Relaxed surfaces of NaSrMnH6 (F-43m)

Miller indices refer to the conventional cell with roughly a = 7.4 Å. A slab's termination, or an adsorbate's site, needn't be the most stable one. Unless it was free, the lattice is the bulk crystal's, which may come from another functional.

A (111) slab (36 H, 6 Mn, 6 Na and 6 Sr atoms), relaxed in r2SCAN with the first 18 atoms held:
54
Lattice="5.2947 0 0 0 8.9543 0 0 0 26.0748" pbc="T T F"
Na 0 2.693 11.97
Na 2.647 7.17 11.97
H 1.16 0.358 12.102
H 4.134 0.358 12.102
H 2.647 2.817 12.061
H 1.487 4.835 12.102
H 3.808 4.835 12.102
H 0 7.294 12.061
Mn 2.647 4.149 13.037
Mn 0 8.626 13.037
H 0 1.003 14.014
H 1.487 3.463 13.973
H 3.808 3.463 13.973
H 2.647 5.481 14.014
H 1.16 7.94 13.973
H 4.134 7.94 13.973
Sr 2.647 1.128 14.105
Sr 0 5.605 14.105
Na 2.647 1.235 7.777
H 0 1.385 7.834
Na 0 5.712 7.777
H 2.647 5.862 7.834
H 1.187 3.464 7.875
H 4.108 3.464 7.875
H 1.46 7.941 7.875
H 3.834 7.941 7.875
Mn 0 2.747 8.745
Mn 2.647 7.224 8.745
H 1.15 2.063 9.708
H 4.145 2.063 9.708
H 1.497 6.54 9.708
H 3.797 6.54 9.708
H 0 4.058 9.757
Sr 2.647 4.222 9.808
H 2.647 8.535 9.757
Sr 0 8.699 9.808
Na 2.647 4.072 16.196
Na 0 8.55 16.196
H 1.486 1.769 16.37
H 3.809 1.769 16.37
H 0 4.248 16.364
H 1.162 6.246 16.37
H 4.133 6.246 16.37
H 2.647 8.725 16.364
Mn 2.647 1.105 17.335
Mn 0 5.582 17.335
Sr 0 2.565 18.157
Sr 2.647 7.042 18.157
H 1.468 0.401 18.252
H 3.826 0.401 18.252
H 2.647 2.45 18.3
H 1.179 4.878 18.252
H 4.116 4.878 18.252
H 0 6.928 18.3

A (110) slab (24 H, 4 Mn, 4 Na and 4 Sr atoms), relaxed in r2SCAN:
36
Lattice="5.2947 0 0 0 7.2213 0 0 0 25.6626" pbc="T T F"
H 1.387 1.77 7.874
H 3.907 1.77 7.874
Mn 2.647 1.795 8.928
H 2.647 3.452 8.92
Na 0 0.186 9.034
Sr 0 3.5 8.958
H 2.647 0.16 9.054
H 1.497 1.851 10.133
H 3.798 1.851 10.133
H 1.143 5.427 10.302
H 4.151 5.427 10.302
Na 2.647 3.604 11.498
H 0 3.762 11.465
Mn 0 5.408 11.48
H 0 7.054 11.509
Sr 2.647 7.207 11.527
H 1.167 5.387 12.634
H 4.127 5.387 12.634
H 1.48 1.777 13.029
H 3.815 1.777 13.029
Sr 0 3.596 14.136
H 2.647 0.151 14.198
Mn 2.647 1.797 14.183
H 2.647 3.443 14.154
Na 0 7.214 14.164
H 1.504 1.817 15.362
H 3.79 1.817 15.362
H 1.15 5.461 15.531
H 4.145 5.461 15.531
H 0 3.77 16.608
Na 2.647 3.796 16.629
Mn 0 5.405 16.736
H 0 7.062 16.745
Sr 2.647 7.11 16.705
H 1.261 5.379 17.788
H 4.033 5.379 17.788

A (331) slab (84 H, 14 Mn, 14 Na and 14 Sr atoms, net moment 0.2 μB), relaxed in r2SCAN with the first 56 atoms held:
126
Lattice="5.2947 0 0 0 22.3014 0 0 0 29.6553" pbc="T T F"
Mn 2.647 7.511 12.256
Mn 0 18.662 12.256
H 2.647 9.116 12.648
H 0 20.266 12.648
Sr 0 9.265 12.685
Sr 2.647 20.416 12.685
H 1.16 3.651 12.843
H 4.134 3.651 12.843
H 1.487 14.802 12.843
H 3.808 14.802 12.843
H 1.487 7.236 13.383
H 3.808 7.236 13.383
H 1.16 18.387 13.383
H 4.134 18.387 13.383
Na 2.647 1.622 13.542
Na 0 12.773 13.542
H 0 1.771 13.578
H 2.647 12.922 13.578
Mn 0 3.376 13.97
Mn 2.647 14.526 13.97
H 0 4.98 14.362
Sr 2.647 5.129 14.399
H 2.647 16.13 14.362
Sr 0 16.28 14.399
H 1.16 10.666 14.558
H 4.134 10.666 14.558
H 1.487 21.817 14.558
H 3.808 21.817 14.558
H 1.16 3.1 15.098
H 4.134 3.1 15.098
H 1.487 14.251 15.098
H 3.808 14.251 15.098
Na 2.647 8.637 15.256
H 0 8.786 15.293
Na 0 19.787 15.256
H 2.647 19.937 15.293
Mn 0 10.39 15.685
Mn 2.647 21.541 15.685
H 2.647 0.844 16.077
Sr 0 0.993 16.113
H 0 11.994 16.077
Sr 2.647 12.144 16.113
H 1.487 6.53 16.272
H 3.808 6.53 16.272
H 1.16 17.681 16.272
H 4.134 17.681 16.272
H 1.16 10.115 16.812
H 4.134 10.115 16.812
H 1.487 21.266 16.812
H 3.808 21.266 16.812
Na 0 4.501 16.971
H 2.647 4.65 17.007
Na 2.647 15.651 16.971
H 0 15.801 17.007
Mn 2.647 6.254 17.399
Mn 0 17.405 17.399
H 1.38 15.914 7.856
H 3.915 15.914 7.856
Na 0 13.865 8.47
H 2.647 14.102 8.61
Mn 2.647 15.707 8.871
H 2.647 17.321 9.265
Sr 0 17.304 9.35
H 1.192 11.886 9.463
H 4.103 11.886 9.463
H 1.385 0.715 9.582
H 3.91 0.715 9.582
H 1.514 15.468 10.058
H 3.781 15.468 10.058
Na 2.647 9.815 10.222
H 0 9.977 10.235
Na 0 21.179 10.306
H 2.647 21.168 10.331
Mn 0 11.583 10.543
Mn 2.647 0.484 10.603
H 2.647 2.092 11.001
H 0 13.19 10.95
Sr 2.647 13.321 10.969
Sr 0 2.126 11.06
H 1.14 18.934 11.104
H 4.155 18.934 11.104
H 1.465 7.825 11.166
H 3.83 7.825 11.166
H 1.149 11.339 11.7
H 4.146 11.339 11.7
H 1.499 0.247 11.784
H 3.796 0.247 11.784
Na 2.647 16.865 11.843
H 2.647 5.885 11.94
H 0 17.061 11.872
Na 0 5.99 12.025
Sr 2.647 19.043 17.631
H 2.647 7.853 17.792
Sr 0 8.019 17.809
H 0 19.022 17.763
H 1.148 2.464 17.906
H 4.147 2.464 17.906
H 1.485 13.586 17.976
H 3.81 13.586 17.976
H 1.182 17.12 18.519
H 4.113 17.12 18.519
H 0 0.567 18.558
Na 2.647 0.598 18.56
H 1.505 5.985 18.551
H 3.789 5.985 18.551
Na 0 11.533 18.672
H 2.647 11.755 18.748
Mn 0 2.13 19.064
Mn 2.647 13.357 19.121
Sr 0 15.02 19.349
H 0 3.741 19.449
Sr 2.647 3.811 19.403
H 2.647 14.969 19.493
H 1.15 9.558 19.612
H 4.144 9.558 19.612
H 1.263 1.868 20.078
H 4.031 1.868 20.078
H 1.477 13.078 20.242
H 3.818 13.078 20.242
H 0 7.669 20.277
Na 2.647 7.698 20.278
Mn 0 9.235 20.771
Sr 2.647 10.935 21.122
H 0 10.848 21.155
H 1.263 8.981 21.789
H 4.031 8.981 21.789
